Relaxed structures: R-3m Ti8C5(01-12) on Fm-3m TiC(100)

1 cell of Ti8C5(01-12) on 4 of TiC(100), with [2-1-10] along [011]; the film is strained by +0.7% and +0.0% in the plane and −0.4% along its normal. The learned potential PET-MAD placed the film on the substrate, for up to three pairs of terminations. DFT then relaxed up to 6 Å on each side of the interface, with the rest of the substrate held and the rest of the film rigid, and the same atoms of each slab alone.

The interface (39 C and 48 Ti atoms), relaxed in r2SCAN+rVV10:
87
Lattice="6.1178 0 0 0 6.1178 0 0 0 38.4" pbc="T T F"
C 3.058 0 7.342
C 6.117 0 7.342
C 3.058 3.059 7.342
C 6.117 3.059 7.342
Ti 1.528 1.53 7.443
Ti 4.587 1.53 7.443
Ti 1.528 4.589 7.443
Ti 4.587 4.589 7.443
Ti 3.058 0.002 9.532
Ti 6.117 0.002 9.532
C 1.528 1.529 9.516
C 4.587 1.529 9.516
Ti 3.058 3.061 9.532
Ti 6.117 3.061 9.532
C 1.528 4.588 9.516
C 4.587 4.588 9.516
Ti 1.528 1.532 11.677
Ti 4.587 1.532 11.677
C 0 3.058 11.669
C 3.059 3.058 11.669
Ti 1.528 4.591 11.677
Ti 4.587 4.591 11.677
C 0 6.117 11.669
C 3.059 6.117 11.669
C 1.529 1.529 13.838
C 4.588 1.529 13.84
Ti 0 3.059 13.832
Ti 3.058 3.059 13.832
C 1.529 4.59 13.839
C 4.588 4.591 13.839
Ti 0 6.117 13.83
Ti 3.058 6.117 13.83
C 3.059 0 16.013
C 6.117 0 16.013
Ti 1.529 1.544 15.978
Ti 4.588 1.544 15.97
C 3.061 3.057 16.003
C 6.116 3.057 16.003
Ti 1.529 4.572 15.973
Ti 4.588 4.574 15.977
Ti 0.009 3.065 18.147
Ti 3.049 3.065 18.147
Ti 0.006 6.113 18.054
Ti 3.053 6.113 18.054
C 1.529 1.501 18.194
C 4.588 1.512 18.209
C 1.529 4.609 18.188
C 4.588 4.621 18.197
Ti 4.588 1.616 20.241
Ti 1.53 1.623 20.338
C 3.073 3.048 20.323
C 6.104 3.048 20.323
Ti 1.53 4.504 20.308
Ti 4.588 4.498 20.336
Ti 0.051 3.124 22.43
Ti 3.009 3.124 22.43
C 1.53 1.55 22.459
C 1.53 4.605 22.469
C 4.589 4.599 22.465
Ti 0.047 6.086 22.501
Ti 3.012 6.086 22.501
C 0.001 0.04 24.606
C 3.059 0.038 24.606
Ti 1.53 1.472 24.601
Ti 4.587 1.489 24.646
Ti 1.529 4.705 24.573
Ti 4.59 4.717 24.61
Ti 3.106 0.098 26.703
Ti 6.073 0.116 26.704
C 4.585 1.588 26.745
C 4.592 4.649 26.75
C 1.529 1.581 26.755
Ti 3.103 3.075 26.785
Ti 6.071 3.078 26.787
Ti 1.529 1.683 28.87
Ti 4.587 1.688 28.856
C 0 3.134 28.885
C 3.057 3.135 28.883
Ti 1.527 4.589 28.876
Ti 4.588 4.584 28.863
Ti 0.058 0.021 30.934
Ti 2.998 0.019 30.932
Ti 0.058 3.198 30.94
Ti 2.999 3.2 30.939
C 1.527 4.678 31.024
C 1.531 1.579 31.084
C 4.586 4.692 31.09

The strained slab of R-3m Ti8C5(01-12) alone (15 C and 24 Ti atoms), relaxed in r2SCAN+rVV10:
39
Lattice="6.1178 0 0 0 6.1178 0 0 0 24" pbc="T T F"
C 3.075 3.033 6.582
C 6.108 3.032 6.582
Ti 4.591 1.652 6.718
Ti 1.532 4.449 6.728
Ti 1.532 1.607 6.767
Ti 4.591 4.469 6.77
C 1.532 1.531 8.792
Ti 0.048 3.09 8.785
Ti 3.017 3.09 8.785
C 1.532 4.58 8.804
C 4.591 4.57 8.795
Ti 0.055 6.058 8.821
Ti 3.009 6.058 8.821
C 0.004 0.018 10.932
C 3.061 0.015 10.931
Ti 1.533 1.446 10.924
Ti 1.532 4.682 10.893
Ti 4.592 4.699 10.933
Ti 4.59 1.468 10.967
Ti 3.108 0.076 13.027
Ti 6.075 0.095 13.028
C 1.532 1.56 13.079
C 4.588 1.567 13.069
Ti 3.106 3.054 13.11
Ti 6.073 3.056 13.111
C 4.594 4.628 13.074
Ti 1.531 1.662 15.194
Ti 4.589 1.667 15.18
C 0.002 3.113 15.209
C 3.059 3.114 15.207
Ti 1.529 4.568 15.2
Ti 4.591 4.563 15.187
Ti 0.06 0 17.258
Ti 0.061 3.177 17.264
Ti 3.002 3.178 17.263
C 1.53 4.656 17.348
Ti 3 6.115 17.256
C 1.533 1.558 17.409
C 4.589 4.671 17.414

The interface (39 C and 48 Ti atoms), relaxed in r2SCAN+rVV10:
87
Lattice="6.1178 0 0 0 6.1178 0 0 0 38.4" pbc="T T F"
C 3.058 0 7.329
C 6.117 0 7.329
C 3.058 3.059 7.329
C 6.117 3.059 7.329
Ti 1.528 1.53 7.43
Ti 4.587 1.53 7.43
Ti 1.528 4.589 7.43
Ti 4.587 4.589 7.43
Ti 3.058 0.002 9.519
Ti 6.117 0.002 9.519
C 1.528 1.529 9.502
C 4.587 1.529 9.502
Ti 3.058 3.061 9.519
Ti 6.117 3.061 9.519
C 1.528 4.588 9.502
C 4.587 4.588 9.502
Ti 1.528 1.532 11.663
Ti 4.587 1.532 11.663
C 0 3.058 11.655
C 3.059 3.058 11.655
Ti 1.528 4.591 11.663
Ti 4.587 4.591 11.663
C 0 6.117 11.655
C 3.059 6.117 11.655
C 1.53 1.53 13.822
C 4.587 1.53 13.822
Ti 0 3.057 13.826
Ti 3.059 3.057 13.816
C 1.53 4.587 13.822
C 4.587 4.587 13.822
Ti 0 6.116 13.819
Ti 3.059 6.116 13.826
Ti 1.521 1.52 15.969
Ti 4.597 1.52 15.969
C 0 3.058 15.984
C 3.059 3.056 16
Ti 1.523 4.593 15.967
Ti 4.596 4.593 15.967
C 0 6.113 15.987
C 3.059 6.112 15.984
Ti 3.059 3.047 18.03
Ti 0.001 0.012 18.114
Ti 3.059 0.009 18.136
Ti 0.001 3.038 18.137
C 1.542 1.537 18.162
C 4.577 1.537 18.162
C 1.537 4.578 18.172
C 4.582 4.578 18.172
Ti 1.483 4.626 20.215
Ti 4.636 4.626 20.215
Ti 1.485 1.478 20.304
Ti 4.635 1.478 20.304
C 0.001 3.092 20.346
C 0.001 6.1 20.321
C 3.06 6.053 20.352
Ti 0.001 0.101 22.435
Ti 3.06 0.104 22.463
C 1.531 1.541 22.453
C 4.589 1.541 22.453
Ti 0.001 2.976 22.457
Ti 3.06 2.989 22.498
C 3.06 0.027 24.602
Ti 1.575 1.599 24.559
Ti 4.546 1.599 24.559
C 0.001 3.084 24.608
C 3.06 3.084 24.61
Ti 1.578 4.569 24.644
Ti 4.542 4.569 24.645
Ti 3.06 3.193 26.714
C 1.531 4.64 26.745
C 4.589 4.641 26.745
Ti 3.061 6.076 26.744
Ti 0.001 3.209 26.751
Ti 0.001 6.093 26.792
Ti 1.483 4.701 28.843
Ti 4.635 4.7 28.844
C 0.001 0.071 28.889
C 3.06 0.084 28.88
Ti 1.488 1.557 28.863
Ti 4.632 1.556 28.862
C 0.001 3.109 28.878
Ti 3.061 0.164 30.893
Ti -0.001 3.038 30.89
Ti 3.059 3.012 30.915
Ti 0.002 0.181 30.957
C 1.533 1.606 31.098
C 4.585 1.608 31.099

The strained slab of R-3m Ti8C5(01-12) alone (15 C and 24 Ti atoms), relaxed in r2SCAN+rVV10:
39
Lattice="6.1178 0 0 0 6.1178 0 0 0 24" pbc="T T F"
C 0.003 3.067 6.577
C 0.003 6.095 6.623
C 3.062 6.052 6.588
Ti 1.475 1.453 6.727
Ti 4.648 1.453 6.727
Ti 1.463 4.629 6.713
Ti 4.66 4.629 6.713
Ti 0.003 0.064 8.786
Ti 3.062 0.061 8.789
C 1.533 1.514 8.781
C 4.591 1.514 8.781
Ti 0.003 2.961 8.786
Ti 3.062 2.952 8.812
C 3.062 0.008 10.924
Ti 1.579 1.579 10.881
Ti 4.544 1.579 10.881
C 0.003 3.069 10.916
C 3.062 3.066 10.925
Ti 1.584 4.553 10.969
Ti 4.539 4.553 10.969
Ti 3.062 3.168 13.03
Ti 0.003 3.184 13.068
C 1.532 4.615 13.061
C 4.591 4.616 13.062
Ti 0.003 6.068 13.108
Ti 3.062 6.051 13.06
C 0.003 0.046 15.205
C 3.062 0.059 15.197
Ti 1.49 1.532 15.179
Ti 4.633 1.531 15.178
C 0.002 3.084 15.194
Ti 1.485 4.676 15.159
Ti 4.636 4.676 15.16
Ti 3.063 0.139 17.21
Ti 0.001 3.013 17.206
Ti 3.061 2.987 17.231
Ti 0.003 0.157 17.273
C 1.535 1.581 17.414
C 4.587 1.583 17.415
